Relaxed structures from a DFT study of Ag on Ni's site at the 1/2⟨110⟩ edge dislocation in Ni (Fm-3m)

They can include metastable forms and reference structures, such as a clean host or a free molecule. Learned potentials proposed many of the starting structures, and made any amorphous part.

The defect in the dipole's cell (AgNi743, net moment 477.4 μB), relaxed in RPBE with the first 504 atoms held:
744
Lattice="39.1815 0 0 0.065 24.6281 2.177 0 0 8.7077" pbc="T T T"
Ni 5.108 1.244 0.644
Ni 7.734 1.296 0.631
Ni 10.379 1.299 0.629
Ni 13.014 1.258 0.639
Ni 28.683 6.847 0.636
Ni 23.668 6.92 0.636
Ni 26.174 6.865 0.636
Ni 31.193 6.863 0.636
Ni 33.701 6.915 0.635
Ni 21.172 7.009 0.636
Ni 36.202 7.001 0.634
Ni 18.698 7.128 0.649
Ni 38.684 7.111 0.64
Ni 33.866 0.796 0.716
Ni 36.464 0.9 0.699
Ni 39.068 1.021 0.682
Ni 2.495 1.144 0.663
Ni 15.633 1.165 0.658
Ni 1.95 7.242 0.672
Ni 16.267 7.271 0.694
Ni 4.35 7.377 0.751
Ni 13.881 7.39 0.792
Ni 6.726 7.414 0.866
Ni 9.112 7.386 0.933
Ni 11.504 7.396 0.901
Ni 17.029 3.124 1.344
Ni 3.725 3.226 1.322
Ni 14.4 3.247 1.309
Ni 6.372 3.305 1.284
Ni 9.052 3.316 1.261
Ni 11.738 3.307 1.273
Ni 32.53 2.794 1.404
Ni 35.106 2.874 1.392
Ni 37.691 2.981 1.375
Ni 1.107 3.103 1.352
Ni 24.971 8.947 1.364
Ni 27.45 8.913 1.356
Ni 29.931 8.911 1.356
Ni 32.411 8.943 1.363
Ni 22.498 9.021 1.375
Ni 34.887 9.013 1.372
Ni 20.04 9.131 1.393
Ni 37.35 9.117 1.386
Ni 0.614 9.246 1.412
Ni 17.6 9.268 1.424
Ni 34.765 15.207 1.408
Ni 3.046 9.382 1.454
Ni 15.171 9.404 1.471
Ni 5.475 9.473 1.51
Ni 12.743 9.474 1.529
Ni 37.196 15.342 1.452
Ni 0.458 15.472 1.48
Ni 2.919 15.581 1.495
Ni 15.308 15.595 1.495
Ni 5.393 15.655 1.505
Ni 7.874 15.692 1.512
Ni 10.355 15.694 1.513
Ni 12.835 15.663 1.506
Ni 7.901 9.487 1.557
Ni 10.321 9.48 1.565
Ni 7.706 5.32 1.839
Ni 10.4 5.315 1.826
Ni 4.979 5.29 1.928
Ni 13.115 5.297 1.888
Ni 18.449 5.08 2.047
Ni 2.304 5.186 2.016
Ni 15.824 5.208 1.991
Ni 26.131 4.813 2.101
Ni 28.675 4.793 2.104
Ni 31.219 4.811 2.102
Ni 23.583 4.872 2.093
Ni 33.765 4.868 2.095
Ni 21.026 4.964 2.076
Ni 36.318 4.956 2.081
Ni 38.884 5.065 2.058
Ni 31.156 10.986 2.083
Ni 33.618 11.035 2.101
Ni 36.073 11.129 2.122
Ni 38.519 11.255 2.146
Ni 6.521 23.87 2.143
Ni 9.123 23.899 2.14
Ni 11.729 23.88 2.143
Ni 1.777 11.389 2.175
Ni 16.441 11.41 2.183
Ni 4.22 11.498 2.208
Ni 13.998 11.509 2.219
Ni 6.668 11.551 2.242
Ni 35.863 17.345 2.189
Ni 38.304 17.478 2.225
Ni 1.602 17.592 2.234
Ni 4.101 17.68 2.233
Ni 6.608 17.737 2.232
Ni 11.627 17.743 2.233
Ni 14.134 17.693 2.233
Ni 9.118 17.758 2.233
Ni 35.293 23.446 2.207
Ni 37.903 23.568 2.189
Ni 1.325 23.69 2.171
Ni 3.924 23.797 2.155
Ni 14.329 23.814 2.152
Ni 9.111 11.559 2.261
Ni 11.552 11.55 2.251
Ni 1.19 1.083 2.85
Ni 3.801 1.199 2.83
Ni 14.324 1.217 2.825
Ni 6.419 1.277 2.813
Ni 9.055 1.302 2.806
Ni 11.7 1.285 2.81
Ni 29.938 6.85 2.813
Ni 24.92 6.888 2.813
Ni 27.428 6.852 2.813
Ni 32.447 6.885 2.813
Ni 22.418 6.961 2.812
Ni 34.953 6.954 2.812
Ni 19.931 7.065 2.817
Ni 37.446 7.053 2.812
Ni 0.732 7.174 2.829
Ni 17.476 7.196 2.843
Ni 34.812 13.142 2.85
Ni 35.164 0.845 2.885
Ni 37.765 0.959 2.868
Ni 3.156 7.313 2.882
Ni 15.07 7.342 2.914
Ni 37.253 13.266 2.881
Ni 0.512 13.399 2.909
Ni 2.961 13.516 2.931
Ni 15.26 13.531 2.935
Ni 5.305 19.762 2.947
Ni 7.85 19.805 2.942
Ni 10.393 19.809 2.942
Ni 12.938 19.773 2.947
Ni 5.539 7.412 2.986
Ni 12.693 7.405 3.028
Ni 5.42 13.593 2.951
Ni 7.882 13.627 2.967
Ni 10.342 13.628 2.97
Ni 12.802 13.6 2.956
Ni 36.792 19.465 3.01
Ni 0.195 19.583 2.977
Ni 2.755 19.685 2.958
Ni 7.917 7.398 3.088
Ni 10.31 7.385 3.107
Ni 7.709 3.316 3.446
Ni 10.396 3.313 3.439
Ni 38.988 3.041 3.541
Ni 18.335 3.058 3.535
Ni 2.413 3.166 3.515
Ni 15.718 3.189 3.505
Ni 5.044 3.275 3.48
Ni 13.074 3.287 3.467
Ni 26.21 8.926 3.536
Ni 28.69 8.908 3.532
Ni 31.171 8.923 3.536
Ni 23.733 8.979 3.546
Ni 33.65 8.973 3.544
Ni 31.243 2.767 3.585
Ni 33.817 2.83 3.576
Ni 36.397 2.925 3.561
Ni 21.267 9.072 3.56
Ni 36.121 9.061 3.555
Ni 18.818 9.197 3.583
Ni 38.576 9.179 3.574
Ni 1.832 9.315 3.608
Ni 16.385 9.34 3.623
Ni 35.98 15.273 3.609
Ni 38.416 15.409 3.645
Ni 3.975 21.765 3.647
Ni 6.55 21.832 3.638
Ni 11.697 21.841 3.638
Ni 14.274 21.78 3.647
Ni 9.123 21.859 3.636
Ni 4.26 9.437 3.658
Ni 13.957 9.45 3.677
Ni 6.689 9.487 3.714
Ni 9.111 9.482 3.743
Ni 11.531 9.481 3.729
Ni 1.686 15.53 3.666
Ni 4.155 15.623 3.677
Ni 14.072 15.634 3.678
Ni 6.633 15.678 3.686
Ni 9.115 15.697 3.69
Ni 11.595 15.683 3.687
Ni 35.373 21.423 3.711
Ni 37.983 21.548 3.684
Ni 1.394 21.666 3.663
Ni 9.055 5.318 4.001
Ni 11.751 5.312 4.023
Ni 6.346 5.315 4.052
Ni 14.48 5.262 4.12
Ni 19.742 5.019 4.241
Ni 37.598 5.008 4.248
Ni 0.997 5.125 4.218
Ni 17.145 5.144 4.201
Ni 3.63 5.245 4.156
Ni 24.858 4.838 4.275
Ni 27.404 4.798 4.28
Ni 29.947 4.797 4.28
Ni 32.491 4.835 4.277
Ni 22.306 4.915 4.263
Ni 35.04 4.909 4.266
Ni 32.387 11.005 4.269
Ni 34.847 11.077 4.288
Ni 37.297 11.19 4.31
Ni 0.557 11.322 4.337
Ni 17.661 11.343 4.344
Ni 34.66 17.274 4.329
Ni 2.625 23.747 4.339
Ni 5.222 23.839 4.325
Ni 15.63 23.765 4.337
Ni 7.821 23.89 4.318
Ni 10.426 23.895 4.318
Ni 13.029 23.852 4.323
Ni 2.998 11.449 4.368
Ni 5.444 11.532 4.402
Ni 12.774 11.536 4.413
Ni 15.22 11.467 4.377
Ni 7.89 11.559 4.431
Ni 10.331 11.557 4.436
Ni 37.078 17.414 4.389
Ni 0.359 17.538 4.409
Ni 2.849 17.64 4.411
Ni 5.354 17.713 4.409
Ni 12.881 17.723 4.41
Ni 7.863 17.752 4.409
Ni 10.373 17.755 4.41
Ni 33.986 23.393 4.394
Ni 36.598 23.506 4.375
Ni 39.206 23.63 4.357
Ni 39.068 1.021 5.036
Ni 2.495 1.144 5.017
Ni 5.109 1.244 4.998
Ni 15.633 1.165 5.012
Ni 7.734 1.296 4.985
Ni 10.379 1.299 4.983
Ni 13.014 1.258 4.993
Ni 28.683 6.847 4.99
Ni 23.668 6.92 4.989
Ni 26.174 6.865 4.99
Ni 31.193 6.863 4.99
Ni 33.701 6.915 4.989
Ni 21.172 7.009 4.99
Ni 36.202 7.001 4.988
Ni 18.698 7.128 5.003
Ni 38.684 7.111 4.994
Ni 1.95 7.242 5.026
Ni 16.267 7.271 5.048
Ni 33.589 13.097 5.01
Ni 36.033 13.2 5.043
Ni 33.866 0.796 5.069
Ni 36.464 0.9 5.053
Ni 4.35 7.376 5.105
Ni 13.881 7.39 5.146
Ni 38.473 13.333 5.073
Ni 1.735 13.461 5.097
Ni 4.189 13.56 5.118
Ni 6.651 13.615 5.137
Ni 9.112 13.63 5.148
Ni 11.572 13.618 5.142
Ni 14.032 13.571 5.123
Ni 1.477 19.636 5.143
Ni 4.031 19.727 5.128
Ni 14.212 19.741 5.128
Ni 6.578 19.788 5.12
Ni 9.122 19.812 5.119
Ni 11.665 19.796 5.121
Ni 6.726 7.414 5.22
Ni 35.48 19.403 5.214
Ni 38.089 19.525 5.168
Ni 9.112 7.386 5.287
Ni 11.504 7.395 5.255
Ni 6.372 3.305 5.638
Ni 9.051 3.316 5.615
Ni 11.738 3.307 5.626
Ni 35.106 2.874 5.746
Ni 37.691 2.981 5.728
Ni 1.107 3.103 5.706
Ni 17.029 3.124 5.698
Ni 3.725 3.226 5.675
Ni 14.4 3.247 5.663
Ni 24.971 8.947 5.717
Ni 27.45 8.913 5.71
Ni 29.931 8.911 5.71
Ni 32.411 8.943 5.716
Ni 22.498 9.021 5.729
Ni 34.887 9.013 5.726
Ni 20.04 9.131 5.746
Ni 37.35 9.117 5.739
Ni 32.53 2.794 5.758
Ni 0.614 9.246 5.765
Ni 17.6 9.268 5.778
Ni 3.046 9.382 5.808
Ni 15.171 9.404 5.825
Ni 34.765 15.207 5.761
Ni 37.196 15.342 5.806
Ni 0.458 15.472 5.834
Ni 2.919 15.581 5.849
Ni 15.308 15.595 5.849
Ni 0.1 21.609 5.85
Ni 2.686 21.719 5.832
Ni 5.263 21.803 5.819
Ni 12.985 21.815 5.818
Ni 7.837 21.851 5.813
Ni 10.41 21.855 5.814
Ni 5.475 9.473 5.864
Ni 7.901 9.487 5.911
Ni 10.321 9.48 5.919
Ni 12.743 9.474 5.883
Ni 5.393 15.655 5.858
Ni 7.874 15.692 5.866
Ni 10.355 15.694 5.867
Ni 12.835 15.663 5.86
Ni 36.681 21.485 5.874
Ni 7.706 5.32 6.193
Ni 10.4 5.315 6.18
Ni 13.115 5.297 6.241
Ni 15.824 5.208 6.345
Ni 4.98 5.29 6.282
Ni 23.583 4.872 6.447
Ni 33.765 4.868 6.449
Ni 21.026 4.964 6.43
Ni 36.318 4.956 6.435
Ni 18.449 5.08 6.401
Ni 38.884 5.065 6.412
Ni 2.304 5.186 6.37
Ni 31.156 10.986 6.437
Ni 26.131 4.813 6.455
Ni 28.675 4.793 6.458
Ni 31.219 4.811 6.456
Ni 33.618 11.035 6.455
Ni 36.073 11.129 6.476
Ni 38.519 11.255 6.5
Ni 1.777 11.389 6.529
Ni 16.441 11.41 6.537
Ni 35.863 17.345 6.543
Ni 37.903 23.568 6.542
Ni 1.325 23.69 6.525
Ni 3.924 23.797 6.508
Ni 14.329 23.814 6.506
Ni 6.521 23.87 6.497
Ni 9.123 23.899 6.494
Ni 11.729 23.88 6.496
Ni 4.22 11.498 6.562
Ni 13.998 11.509 6.572
Ni 6.668 11.551 6.596
Ni 9.111 11.559 6.614
Ni 11.552 11.55 6.605
Ni 38.304 17.478 6.579
Ni 1.602 17.592 6.588
Ni 4.101 17.68 6.587
Ni 6.608 17.737 6.586
Ni 11.627 17.743 6.587
Ni 14.134 17.693 6.587
Ni 9.118 17.758 6.587
Ni 35.293 23.446 6.561
Ni 35.164 0.845 7.239
Ni 37.765 0.959 7.222
Ni 1.19 1.083 7.204
Ni 3.801 1.199 7.184
Ni 14.324 1.217 7.179
Ni 6.419 1.277 7.167
Ni 9.056 1.302 7.16
Ni 11.699 1.285 7.164
Ni 29.938 6.85 7.167
Ni 24.92 6.888 7.167
Ni 27.428 6.852 7.167
Ni 32.447 6.885 7.167
Ni 22.418 6.961 7.166
Ni 34.953 6.954 7.166
Ni 19.931 7.065 7.171
Ni 37.446 7.053 7.167
Ni 0.732 7.174 7.183
Ni 17.476 7.196 7.197
Ni 3.156 7.313 7.236
Ni 34.812 13.142 7.204
Ni 37.253 13.266 7.235
Ni 15.07 7.342 7.268
Ni 5.539 7.412 7.34
Ni 0.512 13.399 7.263
Ni 2.961 13.516 7.285
Ni 15.26 13.531 7.289
Ni 5.42 13.593 7.305
Ni 7.882 13.627 7.321
Ni 10.342 13.628 7.324
Ni 12.802 13.6 7.31
Ni 0.195 19.583 7.331
Ni 2.755 19.685 7.312
Ni 5.305 19.762 7.3
Ni 7.85 19.805 7.296
Ni 10.393 19.809 7.296
Ni 12.938 19.773 7.301
Ni 7.917 7.398 7.442
Ni 12.694 7.405 7.382
Ni 36.792 19.465 7.364
Ni 10.31 7.385 7.461
Ni 5.044 3.275 7.834
Ni 7.709 3.316 7.8
Ni 10.396 3.314 7.793
Ni 13.074 3.287 7.821
Ni 31.243 2.767 7.939
Ni 33.817 2.83 7.93
Ni 36.397 2.925 7.915
Ni 38.988 3.041 7.895
Ni 18.335 3.058 7.889
Ni 2.413 3.167 7.869
Ni 15.718 3.19 7.859
Ni 26.21 8.926 7.89
Ni 28.69 8.908 7.886
Ni 31.171 8.923 7.89
Ni 23.733 8.979 7.9
Ni 33.65 8.973 7.898
Ni 21.267 9.072 7.914
Ni 36.121 9.061 7.909
Ni 18.818 9.197 7.937
Ni 38.576 9.179 7.928
Ni 1.832 9.315 7.962
Ni 16.385 9.34 7.977
Ni 4.26 9.437 8.012
Ni 13.957 9.45 8.031
Ni 35.98 15.273 7.963
Ni 38.416 15.409 7.999
Ni 1.686 15.53 8.02
Ni 4.155 15.623 8.031
Ni 14.072 15.634 8.032
Ni 6.633 15.678 8.04
Ni 9.115 15.697 8.045
Ni 11.595 15.683 8.042
Ni 37.984 21.548 8.038
Ni 1.394 21.666 8.017
Ni 3.975 21.765 8.001
Ni 6.55 21.832 7.992
Ni 11.697 21.841 7.992
Ni 14.274 21.78 8.001
Ni 9.123 21.859 7.99
Ni 6.689 9.487 8.068
Ni 9.111 9.482 8.098
Ni 11.531 9.481 8.083
Ni 35.373 21.423 8.065
Ni 6.346 5.315 8.406
Ni 9.054 5.318 8.355
Ni 11.751 5.312 8.377
Ni 3.63 5.245 8.51
Ni 14.48 5.262 8.474
Ni 24.858 4.838 8.629
Ni 27.404 4.798 8.634
Ni 29.947 4.797 8.635
Ni 32.491 4.835 8.631
Ni 22.306 4.915 8.617
Ni 35.04 4.909 8.62
Ni 19.742 5.019 8.595
Ni 37.598 5.008 8.602
Ni 0.997 5.125 8.572
Ni 17.145 5.144 8.556
Ni 32.387 11.005 8.623
Ni 34.847 11.077 8.642
Ni 37.297 11.19 8.664
Ni 0.557 11.322 8.691
Ni 17.661 11.343 8.698
Ni 2.998 11.449 8.722
Ni 15.22 11.467 8.731
Ni 34.66 17.274 8.683
Ni 37.078 17.414 8.743
Ni 33.986 23.393 8.749
Ni 36.598 23.506 8.729
Ni 39.206 23.63 8.711
Ni 2.625 23.747 8.694
Ni 5.222 23.839 8.679
Ni 15.63 23.765 8.691
Ni 7.821 23.89 8.672
Ni 10.426 23.895 8.672
Ni 13.029 23.852 8.677
Ni 5.444 11.532 8.757
Ni 12.774 11.536 8.767
Ni 7.89 11.559 8.785
Ni 10.331 11.557 8.79
Ni 0.359 17.538 8.763
Ni 2.85 17.64 8.765
Ni 5.354 17.713 8.763
Ni 12.881 17.723 8.764
Ni 7.863 17.752 8.763
Ni 10.373 17.755 8.764
Ni 33.589 13.097 9.364
Ni 36.033 13.2 9.397
Ni 38.473 13.333 9.427
Ni 1.735 13.461 9.452
Ni 4.189 13.56 9.472
Ni 6.651 13.615 9.491
Ni 9.112 13.63 9.502
Ni 11.572 13.618 9.496
Ni 14.032 13.571 9.477
Ni 38.089 19.525 9.522
Ni 1.477 19.636 9.497
Ni 4.031 19.727 9.482
Ni 14.212 19.741 9.482
Ni 6.578 19.788 9.475
Ni 9.121 19.812 9.473
Ni 11.665 19.796 9.475
Ni 35.48 19.403 9.569
Ni 36.681 21.485 10.228
Ni 0.1 21.609 10.204
Ni 2.686 21.719 10.186
Ni 5.263 21.803 10.173
Ni 12.985 21.815 10.173
Ni 7.837 21.851 10.168
Ni 10.41 21.855 10.168
Ni 26.061 0.735 0.719
Ni 28.673 0.716 0.728
Ni 31.273 0.734 0.726
Ni 23.46 0.806 0.708
Ni 20.852 0.919 0.696
Ni 18.245 1.042 0.678
Ni 24.807 2.798 1.4
Ni 27.382 2.754 1.407
Ni 29.958 2.756 1.409
Ni 22.227 2.883 1.387
Ni 19.635 2.998 1.37
Ni 25.069 15.106 1.354
Ni 32.336 15.126 1.352
Ni 22.632 15.193 1.407
Ni 20.208 15.355 1.453
Ni 17.767 15.489 1.48
Ni 28.705 17.215 1.938
Ni 26.312 17.198 1.987
Ni 31.092 17.19 1.995
Ni 23.774 11.036 2.105
Ni 26.235 10.986 2.085
Ni 28.695 10.973 2.075
Ni 21.32 11.137 2.126
Ni 23.915 17.131 2.141
Ni 33.467 17.216 2.105
Ni 18.879 11.273 2.152
Ni 21.544 17.36 2.189
Ni 19.104 17.493 2.224
Ni 16.628 17.607 2.232
Ni 27.436 23.335 2.242
Ni 30.065 23.317 2.239
Ni 24.774 23.358 2.214
Ni 32.683 23.354 2.227
Ni 22.133 23.478 2.207
Ni 19.529 23.591 2.186
Ni 16.927 23.712 2.169
Ni 16.939 1.105 2.846
Ni 27.479 13.046 2.79
Ni 29.92 13.043 2.789
Ni 25.034 13.061 2.819
Ni 32.365 13.066 2.816
Ni 27.361 0.711 2.898
Ni 29.973 0.717 2.905
Ni 24.761 0.759 2.889
Ni 32.571 0.76 2.9
Ni 22.161 0.853 2.876
Ni 19.551 0.977 2.864
Ni 22.586 13.139 2.854
Ni 20.148 13.279 2.884
Ni 17.709 13.417 2.912
Ni 20.608 19.482 3.006
Ni 18.035 19.601 2.975
Ni 15.483 19.701 2.957
Ni 23.206 19.336 3.134
Ni 34.154 19.347 3.076
Ni 28.763 19.288 3.224
Ni 31.445 19.287 3.178
Ni 26.123 19.291 3.263
Ni 26.28 15.119 3.503
Ni 28.702 15.118 3.479
Ni 31.123 15.114 3.503
Ni 28.668 2.746 3.584
Ni 23.519 2.835 3.57
Ni 26.095 2.769 3.58
Ni 20.934 2.935 3.555
Ni 23.851 15.135 3.572
Ni 33.551 15.156 3.558
Ni 21.424 15.28 3.61
Ni 18.99 15.425 3.645
Ni 16.539 15.546 3.665
Ni 24.705 21.301 3.717
Ni 32.746 21.322 3.747
Ni 22.041 21.441 3.71
Ni 19.438 21.569 3.683
Ni 16.85 21.686 3.662
Ni 27.429 21.308 3.785
Ni 30.091 21.295 3.78
Ni 27.511 17.209 4.124
Ni 29.903 17.204 4.133
Ni 25.126 17.198 4.216
Ni 32.28 17.187 4.225
Ni 25.004 11.006 4.272
Ni 27.465 10.977 4.254
Ni 29.926 10.975 4.253
Ni 22.546 11.082 4.293
Ni 20.099 11.204 4.315
Ni 22.742 17.264 4.344
Ni 20.329 17.427 4.389
Ni 17.869 17.553 4.407
Ni 15.382 17.654 4.409
Ni 26.087 23.319 4.392
Ni 28.747 23.314 4.421
Ni 31.376 23.328 4.413
Ni 23.463 23.396 4.376
Ni 20.836 23.525 4.374
Ni 18.228 23.652 4.355
Ni 20.857 0.913 5.046
Ni 18.246 1.041 5.032
Ni 28.701 13.04 4.962
Ni 31.143 13.049 4.977
Ni 23.809 13.094 5.016
Ni 26.257 13.051 4.978
Ni 21.366 13.209 5.046
Ni 26.061 0.732 5.072
Ni 28.665 0.706 5.077
Ni 31.271 0.731 5.08
Ni 23.46 0.805 5.06
Ni 18.929 13.35 5.075
Ni 16.486 13.479 5.1
Ni 16.759 19.654 5.141
Ni 21.902 19.412 5.211
Ni 19.316 19.543 5.164
Ni 24.645 19.311 5.318
Ni 32.803 19.306 5.305
Ni 27.436 19.287 5.395
Ni 30.098 19.284 5.386
Ni 22.227 2.882 5.74
Ni 19.637 2.995 5.722
Ni 25.069 15.125 5.708
Ni 27.497 15.112 5.66
Ni 29.914 15.114 5.663
Ni 32.337 15.125 5.706
Ni 24.807 2.798 5.753
Ni 27.382 2.753 5.759
Ni 29.955 2.752 5.762
Ni 22.637 15.207 5.769
Ni 20.21 15.356 5.806
Ni 17.768 15.489 5.834
Ni 18.143 21.63 5.849
Ni 15.56 21.737 5.831
Ni 26.052 21.292 5.916
Ni 31.421 21.3 5.943
Ni 23.372 21.371 5.88
Ni 34.063 21.366 5.905
Ni 20.741 21.505 5.873
Ni 28.752 21.296 5.965
Ni 26.321 17.185 6.327
Ni 28.709 17.212 6.293
Ni 31.093 17.189 6.349
Ni 26.235 10.985 6.438
Ni 28.697 10.97 6.428
Ni 23.774 11.036 6.459
Ni 21.32 11.137 6.479
Ni 18.879 11.273 6.506
Ni 23.941 17.219 6.457
Ni 33.468 17.216 6.459
Ni 21.546 17.354 6.549
Ni 19.533 23.588 6.54
Ni 16.928 23.711 6.523
Ni 19.105 17.494 6.578
Ni 16.629 17.607 6.586
Ni 27.406 23.306 6.582
Ni 30.06 23.312 6.593
Ni 24.775 23.361 6.558
Ni 32.683 23.354 6.582
Ni 22.153 23.457 6.55
Ni 27.483 13.037 7.142
Ni 29.921 13.043 7.143
Ni 24.761 0.764 7.245
Ni 22.157 0.86 7.231
Ni 19.552 0.977 7.216
Ni 16.939 1.105 7.199
Ni 22.585 13.139 7.207
Ni 25.034 13.058 7.17
Ni 32.366 13.066 7.17
Ni 20.147 13.279 7.238
Ni 27.366 0.718 7.253
Ni 29.969 0.714 7.256
Ni 32.569 0.759 7.253
Ni 17.708 13.417 7.265
Ni 18.034 19.6 7.327
Ni 15.483 19.701 7.311
Ni 34.154 19.347 7.43
Ni 23.2 19.352 7.371
Ni 20.604 19.482 7.356
Ni 26.09 19.285 7.482
Ni 31.444 19.287 7.531
Ni 28.755 19.288 7.572
Ni 26.293 15.088 7.849
Ni 28.706 15.119 7.833
Ni 28.67 2.749 7.939
Ni 23.518 2.837 7.925
Ni 26.095 2.771 7.935
Ni 20.933 2.938 7.91
Ni 23.848 15.136 7.91
Ni 31.124 15.114 7.858
Ni 33.551 15.156 7.912
Ni 21.424 15.28 7.965
Ni 18.99 15.425 7.999
Ni 16.539 15.546 8.019
Ni 24.708 21.366 8.04
Ni 19.439 21.569 8.036
Ni 16.85 21.686 8.016
Ni 27.391 21.291 8.127
Ni 30.087 21.292 8.132
Ni 32.746 21.322 8.101
Ni 22.059 21.439 8.058
Ni 25.147 17.096 8.538
Ni 27.509 17.22 8.476
Ni 29.902 17.206 8.487
Ni 25.004 11.004 8.625
Ni 27.466 10.974 8.608
Ni 29.926 10.976 8.608
Ni 22.545 11.08 8.646
Ni 32.28 17.188 8.579
Ni 20.098 11.202 8.668
Ni 22.755 17.275 8.686
Ni 20.332 17.428 8.743
Ni 23.46 23.41 8.737
Ni 20.84 23.524 8.722
Ni 18.229 23.651 8.708
Ni 17.87 17.553 8.76
Ni 15.383 17.654 8.763
Ni 26.092 23.332 8.756
Ni 28.734 23.306 8.764
Ni 31.373 23.326 8.765
Ni 26.259 13.042 9.332
Ni 28.7 13.043 9.316
Ni 31.142 13.05 9.331
Ni 23.809 13.089 9.367
Ni 21.364 13.204 9.399
Ni 18.928 13.35 9.429
Ni 16.486 13.479 9.454
Ni 21.872 19.417 9.55
Ni 19.311 19.543 9.518
Ni 16.758 19.654 9.495
Ag 24.662 19.31 9.682
Ni 30.101 19.286 9.739
Ni 32.802 19.307 9.659
Ni 27.463 19.295 9.753
Ni 27.492 15.12 10.014
Ni 29.912 15.116 10.017
Ni 20.733 21.509 10.224
Ni 18.141 21.63 10.203
Ni 15.56 21.737 10.185
Ni 28.76 21.303 10.313
Ni 31.422 21.301 10.297
Ni 23.315 21.435 10.27
Ni 26.13 21.365 10.321
Ni 34.064 21.366 10.259
